Relaxed point defects in Nd2W3O12 (Pbcn)

Each is one defect in a periodic cell, named by the atoms that it adds and removes. Nearby atoms may have rearranged, and its site needn't be the most stable one. Unless it was free, the lattice is the bulk crystal's, which may come from another functional.

O in place of one W atom (Nd8O49W11, charge +2, atomic moments summing to 1.7 μB), loosely relaxed in r2SCAN:
68
Lattice="0 10.3578 0 0 0 10.4437 14.5516 0 0" pbc="T T T"
Nd 1.69 2.65 0.172
Nd 5.64 7.794 0.24
O 10.721 8.593 0.266
O 11.186 3.372 0.37
O 7.846 8.494 0.617
O 14.093 3.425 0.78
O 12.568 5.892 0.85
O 9.261 0.645 0.985
W 12.53 4.156 1.236
W 9.348 9.237 1.205
O 13.656 9.292 1.412
O 8.042 3.862 1.477
O 1.207 0.924 1.703
O 6.039 5.97 1.73
O 5.063 8.908 2.271
O 3.243 3.057 2.458
W 7.141 4.891 2.616
W 0.03 10.264 2.575
O 9.553 8.856 2.936
O 12.323 3.929 3
O 2.558 2.557 3.424
O 13.508 1 3.499
O 8.311 5.878 3.52
O 0.911 9.2 3.703
O 6.211 3.862 3.754
W 5.174 9.104 4.028
O 5.075 0.491 4.44
O 3.159 2.349 4.53
O 6.729 8.474 4.592
O 1.608 5.163 4.815
O 3.817 8.221 4.805
Nd 12.487 2.586 4.89
Nd 8.978 7.665 4.892
O 1.018 4.247 5.351
O 11.16 6.93 5.441
O 10.505 1.772 5.496
Nd 5.658 2.496 5.553
O 14.066 7.068 5.634
Nd 1.651 8.003 5.588
O 7.666 1.576 6.003
O 12.707 4.553 6.108
W 12.584 6.328 6.312
O 9.336 9.579 6.257
W 9.263 0.971 6.515
O 13.639 1.448 6.574
O 8.159 6.389 6.67
O 6.127 4.32 6.926
O 1.136 9.763 6.898
O 2.147 6.721 7.487
O 4.847 1.563 7.553
W 14.494 0.428 7.753
W 7.279 5.36 7.82
O 12.47 6.743 8.036
O 9.536 1.352 8.222
O 13.356 9.745 8.615
O 8.458 4.339 8.677
O 0.823 1.474 8.898
O 6.391 6.382 8.977
W 5.192 1.23 9.274
W 2.041 6.489 9.262
O 5.277 9.832 9.532
O 6.745 1.953 9.729
O 1.997 4.747 9.673
O 0.563 7.273 9.846
O 3.433 7.229 10.068
Nd 12.837 7.902 10.096
Nd 9.005 2.621 10.195
O 3.865 1.931 10.263

O in place of one W atom (Nd8O49W11, charge +1, atomic moments summing to 0.8 μB), loosely relaxed in r2SCAN:
68
Lattice="0 10.3578 0 0 0 10.4437 14.5516 0 0" pbc="T T T"
Nd 5.62 7.762 0.227
Nd 1.86 2.593 0.366
O 11.246 3.308 0.353
O 10.716 8.498 0.361
O 7.826 8.511 0.609
O 14.148 3.312 0.757
O 9.309 0.635 0.891
O 12.653 5.801 0.893
W 12.604 4.053 1.239
W 9.33 9.24 1.207
O 8.175 3.887 1.407
O 13.631 9.269 1.488
O 6.164 5.98 1.692
O 1.279 0.784 1.772
O 4.978 8.827 2.247
O 3.076 3.304 2.357
W 7.295 4.918 2.562
W 0.06 10.193 2.65
O 12.41 3.795 3.003
O 9.465 8.951 2.96
O 8.48 5.924 3.434
O 13.589 0.956 3.598
O 2.498 3.254 3.563
O 6.404 3.896 3.717
O 0.878 9.054 3.755
W 5.125 9.045 4.003
O 5.169 0.422 4.377
O 3.306 2.927 4.574
O 6.643 8.308 4.553
O 1.333 5.154 4.721
O 3.741 8.252 4.835
Nd 8.899 7.709 4.896
Nd 12.615 2.58 4.979
O 0.654 4.323 5.339
O 10.591 1.764 5.4
Nd 5.497 2.533 5.386
O 11.077 7.09 5.583
Nd 1.622 7.938 5.668
O 7.712 1.844 5.81
O 13.975 7.079 5.811
O 9.141 9.703 6.145
O 12.492 4.602 6.157
W 9.222 1.101 6.368
W 12.459 6.373 6.435
O 8.069 6.367 6.61
O 13.73 1.472 6.731
O 6.037 4.295 6.892
O 1.16 9.7 6.968
O 5.023 1.431 7.416
O 2.181 6.616 7.515
W 7.195 5.334 7.765
W 0.021 0.388 7.875
O 9.504 1.453 8.083
O 12.331 6.727 8.171
O 8.395 4.339 8.629
O 13.412 9.708 8.725
O 6.319 6.364 8.927
O 0.956 1.346 9.039
W 5.282 1.156 9.156
W 2.042 6.387 9.288
O 5.32 9.76 9.474
O 6.824 1.878 9.67
O 1.992 4.652 9.688
O 0.555 7.181 9.847
O 3.937 1.9 10.061
Nd 9.044 2.622 10.111
O 3.426 7.132 10.107
Nd 12.862 7.857 10.192

One interstitial O atom (Nd16O97W24, charge -2), relaxed in r2SCAN:
137
Lattice="0 10.3578 10.4437 0 10.3578 -10.4437 -14.5516 10.3578 0" pbc="T T T"
O -6.496 14.401 -9.081
O -13.405 21.413 -8.742
O -8.514 16.445 -8.647
W -7.319 15.371 -7.86
W -14.531 20.383 -7.828
O -2.336 13.937 -7.6
O -6.116 16.372 -6.998
O -1.098 11.061 -6.909
O -8.153 14.315 -6.683
O -13.606 19.354 -6.71
W -9.299 19.686 -6.308
O -12.51 16.174 -6.12
O -9.215 21.399 -5.894
O -7.774 18.891 -5.838
O -13.948 23.927 -5.707
Nd -1.673 12.923 -5.572
O -11.107 13.703 -5.499
Nd -5.57 18.131 -5.515
O -10.663 18.91 -5.443
O -3.394 17.387 -4.991
O -3.831 12.322 -4.874
Nd -8.948 13.023 -4.906
Nd -12.779 18.155 -4.862
O -0.494 7.083 -4.597
O -6.719 12.33 -4.536
O -1.969 14.93 -4.379
O -5.234 9.848 -4.281
O -5.192 20.081 -4.307
W -2.036 6.366 -4.084
W -2.039 16.682 -4.074
W -5.194 11.601 -3.975
O -0.993 11.596 -3.739
O -6.385 16.862 -3.712
O -13.486 19.914 -3.467
O -8.442 14.817 -3.444
O -9.597 11.929 -2.901
O -12.28 16.99 -2.865
O -10.091 22.075 -2.854
W -0.093 10.582 -2.585
W -7.289 15.848 -2.558
O -2.267 6.668 -2.343
O -2.268 16.976 -2.33
O -5.02 11.913 -2.23
O -7.854 22.879 -2.166
O -1.241 9.535 -1.712
O -6.14 14.819 -1.666
O -13.591 11.579 -1.456
O -8.183 16.871 -1.416
O -13.779 21.972 -1.424
W -9.405 11.623 -1.156
W -9.242 21.936 -1.186
W -12.507 16.725 -1.114
W -12.497 27.077 -1.149
O -9.209 20.123 -1.038
O -9.362 9.867 -0.861
O -12.562 25.326 -0.854
O -12.586 14.975 -0.782
O -14.039 27.806 -0.654
O -7.87 12.337 -0.609
O -14.04 17.47 -0.6
Nd -6.15 23.23 -0.502
Nd -1.766 7.709 -0.284
O -10.77 12.336 -0.258
Nd -1.743 18.127 -0.33
O -10.669 22.663 -0.295
Nd -5.636 13.04 -0.191
O -11.157 17.448 -0.214
O -11.177 27.816 -0.199
O -8.062 22.28 0.227
O -3.658 3.232 0.265
O -3.89 8.512 0.283
O -3.414 13.648 0.278
Nd -8.986 18.282 0.311
O -3.861 18.843 0.261
Nd -12.741 23.248 0.264
Nd -9.053 7.9 0.402
Nd -12.96 12.953 0.36
O -0.726 3.127 0.479
O -0.517 13.635 0.628
O -6.769 8.516 0.728
O -6.734 18.843 0.707
O -5.252 21.334 0.75
O -2.147 5.657 0.784
O -5.285 10.995 0.921
O -1.988 16.125 0.865
W -2.242 3.887 1.078
W -5.225 9.24 1.22
W -2.036 14.365 1.165
W -5.201 19.621 1.164
O -0.898 9.036 1.467
O -0.905 19.363 1.488
O -6.497 14.288 1.566
O -13.377 21.444 1.702
O -8.502 16.408 1.84
O -9.598 19.348 2.329
O -12.276 24.438 2.293
O -9.524 9.139 2.372
O -12.286 13.922 2.406
W -14.526 20.423 2.595
W -7.37 15.35 2.732
O -2.231 14.065 2.914
O -4.952 19.414 2.925
O -4.967 8.943 2.956
O -1.1 11.119 3.487
O -6.173 16.388 3.581
O -13.629 19.394 3.743
O -8.228 14.365 3.912
W -12.461 24.773 4.029
W -9.336 19.618 4.067
W -12.417 14.285 4.155
O -12.489 16.059 4.389
O -9.307 21.366 4.403
O -7.784 18.912 4.56
O -13.978 24.039 4.591
Nd -1.655 12.942 4.903
Nd -5.536 18.212 4.886
O -10.661 18.863 4.996
O -11.051 13.627 5.059
O -3.366 17.462 5.43
O -3.753 12.178 5.458
Nd -12.798 18.081 5.516
O -6.627 12.214 5.683
O -0.512 7.067 5.844
Nd -8.88 12.911 6.094
O -1.987 14.967 6.061
W -5.15 11.501 6.349
O -0.804 11.645 6.679
O -6.316 17.097 6.778
O -8.467 15.13 6.906
O -13.368 19.896 6.94
O -12.255 17.019 7.554
W -14.503 20.943 7.827
W -7.315 16.083 7.863
O -4.986 11.884 8.071
O -1.129 9.564 8.691
O -6.256 14.995 8.772
O -8.225 17.118 9.003
